Relaxed structures: Rb2LiAs

In Rb2LiAs, one Li atom in 8 was replaced by Mn or Cd. All runs used one cell of 32 atoms, in which the atoms and the lattice relaxed.

Rb2LiAs (Cmcm), relaxed in r2SCAN (VASP):
{"group": "Cmcm", "cell": {"a": 10.606, "b": 8.233, "c": 6.209}, "sites": [["As", "4c", 0, 0.2347, 0.75], ["Li", "4a", 0, 0, 0], ["Rb", "8g", 0.1667, 0.3653, 0.25]]}

Mn substituting for Li in Rb2LiAs (Cmcm), 1 in 8, spin-polarized, relaxed in r2SCAN (VASP):
{"group": "P2/m", "cell": {"a": 10.276, "b": 10.637, "c": 10.35, "beta": 105.87}, "sites": [["As", "2m", 0.2389, 0, 0.0071], ["As", "2m", 0.2594, 0, 0.4965], ["As", "2n", 0.0076, 0.5, 0.7413], ["As", "2n", 0.494, 0.5, 0.7584], ["Li", "1e", 0.5, 0.5, 0], ["Li", "1f", 0, 0.5, 0.5], ["Li", "1g", 0.5, 0, 0.5], ["Li", "2m", 0.2372, 0, 0.2511], ["Li", "2n", 0.2506, 0.5, 0.75], ["Mn", "1a", 0, 0, 0], ["Rb", "4o", 0.0567, 0.1675, 0.6898], ["Rb", "4o", 0.1891, 0.3339, 0.0568], ["Rb", "4o", 0.307, 0.3336, 0.442], ["Rb", "4o", 0.4444, 0.1677, 0.8056]]}

Mn substituting for Li in Rb2LiAs (Cmcm), 1 in 8, spin-polarized, relaxed in PBEsol (VASP):
{"group": "P2/m", "cell": {"a": 10.182, "b": 10.519, "c": 10.256, "beta": 106.16}, "sites": [["As", "2m", 0.2376, 0, 0.0054], ["As", "2m", 0.2574, 0, 0.5001], ["As", "2n", 0.0048, 0.5, 0.7435], ["As", "2n", 0.4956, 0.5, 0.7561], ["Li", "1e", 0.5, 0.5, 0], ["Li", "1f", 0, 0.5, 0.5], ["Li", "1g", 0.5, 0, 0.5], ["Li", "2m", 0.2372, 0, 0.2522], ["Li", "2n", 0.2499, 0.5, 0.7497], ["Mn", "1a", 0, 0, 0], ["Rb", "4o", 0.0552, 0.1681, 0.6909], ["Rb", "4o", 0.1897, 0.3327, 0.0556], ["Rb", "4o", 0.3064, 0.3325, 0.4428], ["Rb", "4o", 0.4434, 0.1688, 0.8062]]}

Cd substituting for Li in Rb2LiAs (Cmcm), 1 in 8, relaxed in r2SCAN (VASP):
{"group": "P2/m", "cell": {"a": 10.379, "b": 10.658, "c": 10.381, "beta": 106.13}, "sites": [["As", "2m", 0.2519, 0, 0.0058], ["As", "2m", 0.2576, 0, 0.4899], ["As", "2n", 0.0094, 0.5, 0.7425], ["As", "2n", 0.4934, 0.5, 0.7581], ["Cd", "1a", 0, 0, 0], ["Li", "1e", 0.5, 0.5, 0], ["Li", "1f", 0, 0.5, 0.5], ["Li", "1g", 0.5, 0, 0.5], ["Li", "2m", 0.2478, 0, 0.2489], ["Li", "2n", 0.2515, 0.5, 0.7503], ["Rb", "4o", 0.0579, 0.1681, 0.6888], ["Rb", "4o", 0.1918, 0.3341, 0.0568], ["Rb", "4o", 0.3071, 0.3341, 0.4409], ["Rb", "4o", 0.4408, 0.1705, 0.8008]]}

Cd substituting for Li in Rb2LiAs (Cmcm), 1 in 8, relaxed in PBEsol (VASP):
{"group": "P2/m", "cell": {"a": 10.284, "b": 10.548, "c": 10.298, "beta": 106.27}, "sites": [["As", "2m", 0.2522, 0, 0.0056], ["As", "2m", 0.2556, 0, 0.4941], ["As", "2n", 0.0068, 0.5, 0.7446], ["As", "2n", 0.4954, 0.5, 0.7561], ["Cd", "1a", 0, 0, 0], ["Li", "1e", 0.5, 0.5, 0], ["Li", "1f", 0, 0.5, 0.5], ["Li", "1g", 0.5, 0, 0.5], ["Li", "2m", 0.2476, 0, 0.2511], ["Li", "2n", 0.2509, 0.5, 0.7498], ["Rb", "4o", 0.0562, 0.1691, 0.6894], ["Rb", "4o", 0.1924, 0.3334, 0.0563], ["Rb", "4o", 0.3068, 0.333, 0.4416], ["Rb", "4o", 0.4399, 0.1715, 0.8015]]}
